Relaxed surfaces of PdP3 (Im-3)

Miller indices refer to the conventional cell with roughly a = 8.1 Å. A slab's termination, or an adsorbate's site, needn't be the most stable one. Unless it was free, the lattice is the bulk crystal's, which may come from another functional.

A (110) slab (48 P and 16 Pd atoms), relaxed in RPBE with the first 44 atoms held:
64
Lattice="7.1695 0 0 -2.3898 13.519 0 0 0 25.4348" pbc="T T F"
P 0.159 1.469 5.894
P 3.823 6.418 5.895
P 2.544 8.229 5.897
P -0.95 13.178 5.894
Pd 3.601 0.054 6.869
Pd 1.248 3.377 6.869
Pd -1.183 6.812 6.866
Pd 3.642 10.135 6.866
P 2.461 5.433 7.35
P 5.946 0.512 7.35
P 1.161 7.274 7.353
P 4.858 12.192 7.353
P 2.411 1.705 8.008
P 4.803 8.466 8.012
P -0.027 3.688 8.829
P 5.86 5.506 8.827
P 2.367 10.453 8.826
P 1.081 12.267 8.828
P 1.097 0.775 9.61
Pd 5.975 1.69 9.607
P 3.683 2.604 9.604
Pd 3.585 5.07 9.607
P 3.487 7.535 9.61
Pd 1.195 8.449 9.607
P -1.097 9.364 9.604
Pd -1.195 11.829 9.607
P 1.293 4.615 10.401
P 0.003 6.44 10.401
P 3.683 11.375 10.401
P 2.393 13.2 10.401
P 2.387 1.688 11.191
P 4.777 8.447 11.191
P 6.073 2.92 11.744
P 4.777 4.752 11.744
P 1.293 9.679 11.744
P -0.003 11.512 11.744
Pd 3.585 0 12.534
Pd 1.195 3.38 12.534
Pd -1.195 6.76 12.534
Pd 3.585 10.139 12.534
P 4.782 2.007 13.324
P 3.487 3.84 13.324
P 0.003 8.767 13.324
P -1.293 10.599 13.324
P 2.439 11.861 13.836
P 0.035 5.099 13.868
P 2.444 0.34 14.787
P 1.129 2.2 14.789
P 4.818 7.095 14.756
P 3.521 8.937 14.757
Pd 6.014 1.69 15.354
Pd 3.619 5.116 15.38
P 1.435 6.103 15.418
Pd 1.226 8.538 15.384
Pd -1.135 11.824 15.361
P 3.832 12.828 15.402
P 5.935 4.156 15.548
P 1.14 10.99 15.519
P -1.001 8.076 16.257
P 4.889 9.879 16.27
P 3.904 0.852 16.406
P 2.106 3.412 16.404
P 0.424 4.852 16.968
P 2.33 12.304 16.965

A (110) slab with C added as an adsorbate (1 C, 48 P and 16 Pd atoms), relaxed in RPBE with the first 44 atoms held:
65
Lattice="7.1695 0 0 -2.3898 13.519 0 0 0 25.4348" pbc="T T F"
P 0.159 1.469 5.894
P 3.823 6.418 5.895
P 2.544 8.229 5.897
P -0.95 13.178 5.894
Pd 3.601 0.054 6.869
Pd 1.248 3.377 6.869
Pd -1.183 6.812 6.866
Pd 3.642 10.135 6.866
P 2.461 5.433 7.35
P 5.946 0.512 7.35
P 1.161 7.274 7.353
P 4.858 12.192 7.353
P 2.411 1.705 8.008
P 4.803 8.466 8.012
P -0.027 3.688 8.829
P 5.86 5.506 8.827
P 2.367 10.453 8.826
P 1.081 12.267 8.828
P 1.097 0.775 9.61
Pd 5.975 1.69 9.607
P 3.683 2.604 9.604
Pd 3.585 5.07 9.607
P 3.487 7.535 9.61
Pd 1.195 8.449 9.607
P -1.097 9.364 9.604
Pd -1.195 11.829 9.607
P 1.293 4.615 10.401
P 0.003 6.44 10.401
P 3.683 11.375 10.401
P 2.393 13.2 10.401
P 2.387 1.688 11.191
P 4.777 8.447 11.191
P 6.073 2.92 11.744
P 4.777 4.752 11.744
P 1.293 9.679 11.744
P -0.003 11.512 11.744
Pd 3.585 0 12.534
Pd 1.195 3.38 12.534
Pd -1.195 6.76 12.534
Pd 3.585 10.139 12.534
P 4.782 2.007 13.324
P 3.487 3.84 13.324
P 0.003 8.767 13.324
P -1.293 10.599 13.324
P 0.089 5.147 13.861
P 2.431 11.886 13.857
P 4.772 7.074 14.65
P 3.527 8.942 14.748
P 1.263 2.149 14.835
P 2.331 0.179 14.869
Pd 6.1 1.886 15.408
Pd 3.64 5.116 15.361
P 1.43 6.144 15.441
Pd 1.256 8.528 15.352
Pd -1.265 11.7 15.418
P 1.071 10.945 15.467
P 3.752 12.892 15.469
P 5.974 4.334 15.55
P -0.975 7.917 16.156
C 3.43 0.309 16.259
P 2.511 3.239 16.352
P 4.797 9.739 16.383
P 4.107 1.827 16.826
P 2.024 12.416 16.901
P -0.122 5.668 16.974

A (110) slab with C added as an adsorbate (1 C, 48 P and 16 Pd atoms), relaxed in RPBE with the first 44 atoms held:
65
Lattice="7.1695 0 0 -2.3898 13.519 0 0 0 25.4348" pbc="T T F"
P 0.159 1.469 5.894
P 3.823 6.418 5.895
P 2.544 8.229 5.897
P -0.95 13.178 5.894
Pd 3.601 0.054 6.869
Pd 1.248 3.377 6.869
Pd -1.183 6.812 6.866
Pd 3.642 10.135 6.866
P 2.461 5.433 7.35
P 5.946 0.512 7.35
P 1.161 7.274 7.353
P 4.858 12.192 7.353
P 2.411 1.705 8.008
P 4.803 8.466 8.012
P -0.027 3.688 8.829
P 5.86 5.506 8.827
P 2.367 10.453 8.826
P 1.081 12.267 8.828
P 1.097 0.775 9.61
Pd 5.975 1.69 9.607
P 3.683 2.604 9.604
Pd 3.585 5.07 9.607
P 3.487 7.535 9.61
Pd 1.195 8.449 9.607
P -1.097 9.364 9.604
Pd -1.195 11.829 9.607
P 1.293 4.615 10.401
P 0.003 6.44 10.401
P 3.683 11.375 10.401
P 2.393 13.2 10.401
P 2.387 1.688 11.191
P 4.777 8.447 11.191
P 6.073 2.92 11.744
P 4.777 4.752 11.744
P 1.293 9.679 11.744
P -0.003 11.512 11.744
Pd 3.585 0 12.534
Pd 1.195 3.38 12.534
Pd -1.195 6.76 12.534
Pd 3.585 10.139 12.534
P 4.782 2.007 13.324
P 3.487 3.84 13.324
P 0.003 8.767 13.324
P -1.293 10.599 13.324
P 0.036 5.075 13.871
P 2.558 11.902 13.853
P 3.251 8.673 14.482
P 4.781 7.082 14.749
P 2.49 0.307 14.789
P 1.17 2.181 14.801
Pd 6.038 1.762 15.33
Pd 3.594 5.08 15.415
Pd 1.057 8.373 15.369
Pd -1.167 11.874 15.362
P 3.923 12.954 15.377
P 5.916 4.157 15.54
P 1.387 5.997 15.493
P 1.927 10.756 15.771
C 3.477 9.775 15.85
P -1.148 8.083 16.332
P 3.912 0.884 16.407
P 2.111 3.385 16.442
P 5.039 10.055 16.631
P 0.373 4.745 17.025
P 2.573 12.53 17.085

A (110) slab (48 P and 16 Pd atoms), relaxed in RPBE with the first 44 atoms held:
64
Lattice="7.1695 0 0 -2.3898 13.519 0 0 0 25.4348" pbc="T T F"
P 0.159 1.469 5.894
P 3.823 6.418 5.895
P 2.544 8.229 5.897
P -0.95 13.178 5.894
Pd 3.601 0.054 6.869
Pd 1.248 3.377 6.869
Pd -1.183 6.812 6.866
Pd 3.642 10.135 6.866
P 2.461 5.433 7.35
P 5.946 0.512 7.35
P 1.161 7.274 7.353
P 4.858 12.192 7.353
P 2.411 1.705 8.008
P 4.803 8.466 8.012
P -0.027 3.688 8.829
P 5.86 5.506 8.827
P 2.367 10.453 8.826
P 1.081 12.267 8.828
P 1.097 0.775 9.61
Pd 5.975 1.69 9.607
P 3.683 2.604 9.604
Pd 3.585 5.07 9.607
P 3.487 7.535 9.61
Pd 1.195 8.449 9.607
P -1.097 9.364 9.604
Pd -1.195 11.829 9.607
P 1.293 4.615 10.401
P 0.003 6.44 10.401
P 3.683 11.375 10.401
P 2.393 13.2 10.401
P 2.387 1.688 11.191
P 4.777 8.447 11.191
P 6.073 2.92 11.744
P 4.777 4.752 11.744
P 1.293 9.679 11.744
P -0.003 11.512 11.744
Pd 3.585 0 12.534
Pd 1.195 3.38 12.534
Pd -1.195 6.76 12.534
Pd 3.585 10.139 12.534
P 4.782 2.007 13.324
P 3.487 3.84 13.324
P 0.003 8.767 13.324
P -1.293 10.599 13.324
P 0.079 5.126 13.865
P 2.469 11.885 13.865
P 2.416 0.326 14.724
P 1.114 2.167 14.722
P 4.806 7.087 14.725
P 3.504 8.927 14.722
Pd 5.981 1.758 15.367
Pd 3.651 5.052 15.368
Pd 1.201 8.517 15.368
Pd -1.129 11.811 15.368
P 5.983 4.229 15.536
P 1.423 6.075 15.471
P 1.203 10.989 15.536
P 3.813 12.835 15.47
P 3.753 1.283 16.249
P 2.458 3.108 16.249
P -1.028 8.043 16.25
P 4.847 9.869 16.249
P 0.125 5.149 17.004
P 2.515 11.909 17.003

A (110) slab with CH3 added as an adsorbate (1 C, 3 H, 48 P and 16 Pd atoms), relaxed in RPBE with the first 46 atoms held:
68
Lattice="7.1695 0 0 -2.3898 13.519 0 0 0 25.4348" pbc="T T F"
P 2.306 12.295 5.945
P 0.406 4.837 5.96
P 3.887 0.842 6.523
P 2.09 3.401 6.53
P -1.02 8.062 6.675
P 4.868 9.865 6.661
P 5.912 4.138 7.373
P 1.107 10.969 7.377
P 1.411 6.083 7.516
Pd 1.206 8.521 7.543
P 3.802 12.811 7.517
Pd 5.995 1.674 7.573
Pd 3.601 5.104 7.552
Pd -1.159 11.811 7.563
P 2.429 0.328 8.146
P 1.115 2.189 8.146
P 4.804 7.085 8.181
P 3.505 8.927 8.178
P 0.003 5.072 9.058
P 2.393 11.831 9.058
P 4.782 2.007 9.61
P 3.487 3.84 9.61
P 0.003 8.767 9.61
P -1.293 10.599 9.61
Pd 3.585 0 10.401
Pd 1.195 3.38 10.401
Pd -1.195 6.76 10.401
Pd 3.585 10.139 10.401
P 6.073 2.92 11.191
P 4.777 4.752 11.191
P 1.293 9.679 11.191
P -0.003 11.512 11.191
P 2.387 1.688 11.744
P 4.777 8.447 11.744
P 1.293 4.615 12.534
P 0.003 6.44 12.534
P 3.683 11.375 12.534
P 2.393 13.2 12.534
P 1.097 0.775 13.324
Pd 5.975 1.69 13.328
P 3.683 2.604 13.331
Pd 3.585 5.07 13.328
P 3.487 7.535 13.324
Pd 1.195 8.449 13.328
P -1.097 9.364 13.331
Pd -1.195 11.829 13.328
P -0.034 3.685 14.097
P 5.866 5.503 14.105
P 2.368 10.45 14.111
P 1.08 12.26 14.101
P 2.412 1.699 14.925
P 4.817 8.465 14.902
P 5.936 0.48 15.577
P 2.406 5.387 15.574
P 1.158 7.269 15.591
P 4.849 12.149 15.568
Pd 3.591 0.035 16.062
Pd 1.213 3.338 16.073
Pd -1.162 6.778 16.09
Pd 3.637 10.092 16.083
P 0.149 1.418 17.041
P 3.781 6.426 17.031
P -0.96 13.131 17.042
P 2.473 8.236 17.11
H 4.084 4.522 18.534
C 3.611 5.508 18.643
H 2.56 5.386 18.931
H 4.145 6.073 19.42

A (110) slab with CH3 added as an adsorbate (1 C, 3 H, 48 P and 16 Pd atoms), relaxed in RPBE with the first 46 atoms held:
68
Lattice="7.1695 0 0 -2.3898 13.519 0 0 0 25.4348" pbc="T T F"
P 2.306 12.295 5.945
P 0.406 4.837 5.96
P 3.887 0.842 6.523
P 2.09 3.401 6.53
P -1.02 8.062 6.675
P 4.868 9.865 6.661
P 5.912 4.138 7.373
P 1.107 10.969 7.377
P 1.411 6.083 7.516
Pd 1.206 8.521 7.543
P 3.802 12.811 7.517
Pd 5.995 1.674 7.573
Pd 3.601 5.104 7.552
Pd -1.159 11.811 7.563
P 2.429 0.328 8.146
P 1.115 2.189 8.146
P 4.804 7.085 8.181
P 3.505 8.927 8.178
P 0.003 5.072 9.058
P 2.393 11.831 9.058
P 4.782 2.007 9.61
P 3.487 3.84 9.61
P 0.003 8.767 9.61
P -1.293 10.599 9.61
Pd 3.585 0 10.401
Pd 1.195 3.38 10.401
Pd -1.195 6.76 10.401
Pd 3.585 10.139 10.401
P 6.073 2.92 11.191
P 4.777 4.752 11.191
P 1.293 9.679 11.191
P -0.003 11.512 11.191
P 2.387 1.688 11.744
P 4.777 8.447 11.744
P 1.293 4.615 12.534
P 0.003 6.44 12.534
P 3.683 11.375 12.534
P 2.393 13.2 12.534
P 1.097 0.775 13.324
Pd 5.975 1.69 13.328
P 3.683 2.604 13.331
Pd 3.585 5.07 13.328
P 3.487 7.535 13.324
Pd 1.195 8.449 13.328
P -1.097 9.364 13.331
Pd -1.195 11.829 13.328
P -0.03 3.687 14.102
P 5.853 5.504 14.107
P 2.368 10.458 14.104
P 1.082 12.263 14.102
P 2.41 1.702 14.923
P 4.806 8.477 14.9
P 5.933 0.506 15.583
P 2.442 5.444 15.595
P 1.073 7.249 15.561
P 4.844 12.179 15.571
Pd 3.592 0.046 16.066
Pd 1.24 3.368 16.065
Pd 5.912 6.808 16.091
Pd 3.612 10.162 16.088
P 0.15 1.448 17.047
P 2.514 8.203 17.017
P -0.96 13.158 17.037
P 3.772 6.359 17.123
H 0.804 9.134 18.493
C 1.583 8.37 18.623
H 1.125 7.419 18.92
H 2.283 8.705 19.4

A (110) slab with CH3 added as an adsorbate (1 C, 3 H, 48 P and 16 Pd atoms), relaxed in RPBE with the first 44 atoms held:
68
Lattice="7.1695 0 0 -2.3898 13.519 0 0 0 25.4348" pbc="T T F"
P 0.159 1.469 5.894
P 3.823 6.418 5.895
P 2.544 8.229 5.897
P -0.95 13.178 5.894
Pd 3.601 0.054 6.869
Pd 1.248 3.377 6.869
Pd -1.183 6.812 6.866
Pd 3.642 10.135 6.866
P 2.461 5.433 7.35
P 5.946 0.512 7.35
P 1.161 7.274 7.353
P 4.858 12.192 7.353
P 2.411 1.705 8.008
P 4.803 8.466 8.012
P -0.027 3.688 8.829
P 5.86 5.506 8.827
P 2.367 10.453 8.826
P 1.081 12.267 8.828
P 1.097 0.775 9.61
Pd 5.975 1.69 9.607
P 3.683 2.604 9.604
Pd 3.585 5.07 9.607
P 3.487 7.535 9.61
Pd 1.195 8.449 9.607
P -1.097 9.364 9.604
Pd -1.195 11.829 9.607
P 1.293 4.615 10.401
P 0.003 6.44 10.401
P 3.683 11.375 10.401
P 2.393 13.2 10.401
P 2.387 1.688 11.191
P 4.777 8.447 11.191
P 6.073 2.92 11.744
P 4.777 4.752 11.744
P 1.293 9.679 11.744
P -0.003 11.512 11.744
Pd 3.585 0 12.534
Pd 1.195 3.38 12.534
Pd -1.195 6.76 12.534
Pd 3.585 10.139 12.534
P 4.782 2.007 13.324
P 3.487 3.84 13.324
P 0.003 8.767 13.324
P -1.293 10.599 13.324
P 0.036 5.099 13.885
P 2.428 11.848 13.85
P 2.45 0.309 14.771
P 1.132 2.166 14.771
P 4.773 7.086 14.801
P 3.488 8.945 14.767
Pd 6.014 1.675 15.351
Pd 3.62 5.093 15.409
Pd -1.147 11.827 15.363
P 3.823 12.825 15.411
P 5.941 4.128 15.547
P 1.423 6.078 15.464
Pd 1.217 8.517 15.458
P 1.139 10.98 15.552
P -1.05 8.187 16.262
P 4.776 9.97 16.297
P 3.899 0.832 16.398
P 2.143 3.331 16.39
P 0.465 4.726 16.965
P 2.332 12.295 16.979
C -1.317 7.541 17.986
H 4.795 7.298 18.143
H -0.694 6.658 18.176
H -1.017 8.351 18.667
